Relaxed crystal structures

LaPt4In (F-43m), relaxed in r2SCAN+rVV10:
{"group": "F-43m", "cell": {"a": 7.665}, "sites": [["La", "4a", 0, 0, 0], ["Pt", "16e", 0.6242, 0.6242, 0.6242], ["In", "4c", 0.25, 0.25, 0.25]]}

LaPt4B (P6/mmm), relaxed in r2SCAN+rVV10:
{"group": "P6/mmm", "cell": {"a": 5.476, "c": 7.641}, "sites": [["La", "1a", 0, 0, 0], ["La", "1b", 0, 0, 0.5], ["Pt", "2c", "1/3", "2/3", 0], ["B", "2d", "1/3", "2/3", 0.5], ["Pt", "6i", 0.5, 0, 0.2991]]}

KLaPt4 (F-43m), relaxed in r2SCAN+rVV10:
{"group": "F-43m", "cell": {"a": 7.744}, "sites": [["La", "4a", 0, 0, 0], ["Pt", "16e", 0.6248, 0.6248, 0.6248], ["K", "4c", 0.25, 0.25, 0.25]]}

KLaPt4 (R-3m), relaxed in r2SCAN+rVV10:
{"group": "R-3m", "cell": {"a": 5.513, "c": 26.851}, "sites": [["La", "6c", 0, 0, 0.306], ["K", "6c", 0, 0, 0.1819], ["Pt", "3a", 0, 0, 0], ["Pt", "3b", 0, 0, 0.5], ["Pt", "18h", 0.4968, 0.5032, 0.2533]]}

RbLaPt4 (R-3m), relaxed in r2SCAN+rVV10:
{"group": "R-3m", "cell": {"a": 5.567, "c": 27.06}, "sites": [["La", "6c", 0, 0, 0.3066], ["Rb", "6c", 0, 0, 0.1819], ["Pt", "3a", 0, 0, 0], ["Pt", "3b", 0, 0, 0.5], ["Pt", "18h", 0.4956, 0.5044, 0.2553]]}

CsLaPt4 (R-3m), relaxed in r2SCAN+rVV10:
{"group": "R-3m", "cell": {"a": 5.646, "c": 27.226}, "sites": [["La", "6c", 0, 0, 0.3075], ["Cs", "6c", 0, 0, 0.1828], ["Pt", "3a", 0, 0, 0], ["Pt", "3b", 0, 0, 0.5], ["Pt", "18h", 0.4943, 0.5057, 0.2574]]}

CsLaPt4 (P3m1), relaxed in r2SCAN+rVV10:
{"group": "P3m1", "cell": {"a": 5.405, "c": 22.179}, "sites": [["Pt", "3d", 0.4976, 0.5024, 0], ["La", "1a", 0, 0, 0.0611], ["Pt", "1c", "2/3", "1/3", 0.0993], ["La", "1b", "1/3", "2/3", 0.134], ["Pt", "3d", 0.8352, 0.1648, 0.1989], ["La", "1b", "1/3", "2/3", 0.3168], ["Pt", "1a", 0, 0, 0.2979], ["Pt", "1c", "2/3", "1/3", 0.2983], ["Pt", "3d", 0.8335, 0.1665, 0.398], ["Cs", "1b", "1/3", "2/3", 0.5033], ["Cs", "1c", "2/3", "1/3", 0.6882], ["Cs", "1a", 0, 0, 0.8877]]}

LaAcTh4 (P3m1), relaxed in r2SCAN+rVV10:
{"group": "P3m1", "cell": {"a": 3.607, "c": 17.948}, "sites": [["Th", "1a", 0, 0, 0], ["Th", "1b", "1/3", "2/3", 0.1598], ["Th", "1c", "2/3", "1/3", 0.32], ["Th", "1a", 0, 0, 0.4792], ["La", "1b", "1/3", "2/3", 0.6418], ["Ac", "1c", "2/3", "1/3", 0.8296]]}

LaAcTh4 (P-3m1), relaxed in r2SCAN+rVV10:
{"group": "P-3m1", "cell": {"a": 3.61, "c": 35.868}, "sites": [["Ac", "2d", "1/3", "2/3", 0.0458], ["La", "2c", 0, 0, 0.1386], ["Th", "2d", "2/3", "1/3", 0.2194], ["Th", "2d", "1/3", "2/3", 0.299], ["Th", "2c", 0, 0, 0.3794], ["Th", "2d", "2/3", "1/3", 0.4598]]}

LaAcTh10 (P3m1), no spin, relaxed in r2SCAN+rVV10:
{"group": "P3m1", "cell": {"a": 3.575, "c": 35.278}, "sites": [["Th", "1a", 0, 0, 0], ["Th", "1b", "1/3", "2/3", 0.0814], ["Th", "1c", "2/3", "1/3", 0.163], ["Th", "1a", 0, 0, 0.2449], ["Th", "1b", "1/3", "2/3", 0.3266], ["Th", "1c", "2/3", "1/3", 0.4085], ["Th", "1a", 0, 0, 0.4903], ["Th", "1b", "1/3", "2/3", 0.572], ["Th", "1c", "2/3", "1/3", 0.6539], ["Th", "1a", 0, 0, 0.735], ["La", "1b", "1/3", "2/3", 0.8179], ["Ac", "1c", "2/3", "1/3", 0.9131]]}

RbLaPt4 (P-3m1), relaxed in r2SCAN+rVV10:
{"group": "P-3m1", "cell": {"a": 5.516, "c": 9.235}, "sites": [["La", "2d", "1/3", "2/3", 0.086], ["Rb", "2d", "1/3", "2/3", 0.4491], ["Pt", "1a", 0, 0, 0], ["Pt", "1b", 0, 0, 0.5], ["Pt", "6i", 0.8313, 0.1687, 0.2364]]}

KLaPt4 (P63mc), relaxed in r2SCAN+rVV10:
{"group": "P6_3mc", "cell": {"a": 5.453, "c": 9.085}, "sites": [["La", "2b", "1/3", "2/3", 0.065], ["K", "2b", "1/3", "2/3", 0.4304], ["Pt", "2a", 0, 0, -0.004], ["Pt", "6c", 0.8316, 0.1684, 0.2454]]}

RbLaPt4 (F-43m), relaxed in r2SCAN+rVV10:
{"group": "F-43m", "cell": {"a": 7.805}, "sites": [["La", "4a", 0, 0, 0], ["Pt", "16e", 0.6251, 0.6251, 0.6251], ["Rb", "4c", 0.25, 0.25, 0.25]]}

RbLaPt4 (Pmma), relaxed in r2SCAN+rVV10:
{"group": "Pmma", "cell": {"a": 5.514, "b": 5.687, "c": 7.701}, "sites": [["La", "2e", 0.25, 0, 0.1433], ["Rb", "2f", 0.25, 0.5, 0.3925], ["Pt", "2c", 0, 0, 0.5], ["Pt", "2b", 0, 0.5, 0], ["Pt", "4k", 0.25, 0.2349, 0.7704]]}

RbLaPt4 (R-3m), relaxed in r2SCAN:
{"group": "R-3m", "cell": {"a": 5.602, "c": 27.211}, "sites": [["La", "6c", 0, 0, 0.3065], ["Rb", "6c", 0, 0, 0.1816], ["Pt", "3a", 0, 0, 0], ["Pt", "3b", 0, 0, 0.5], ["Pt", "18h", 0.4952, 0.5048, 0.2558]]}
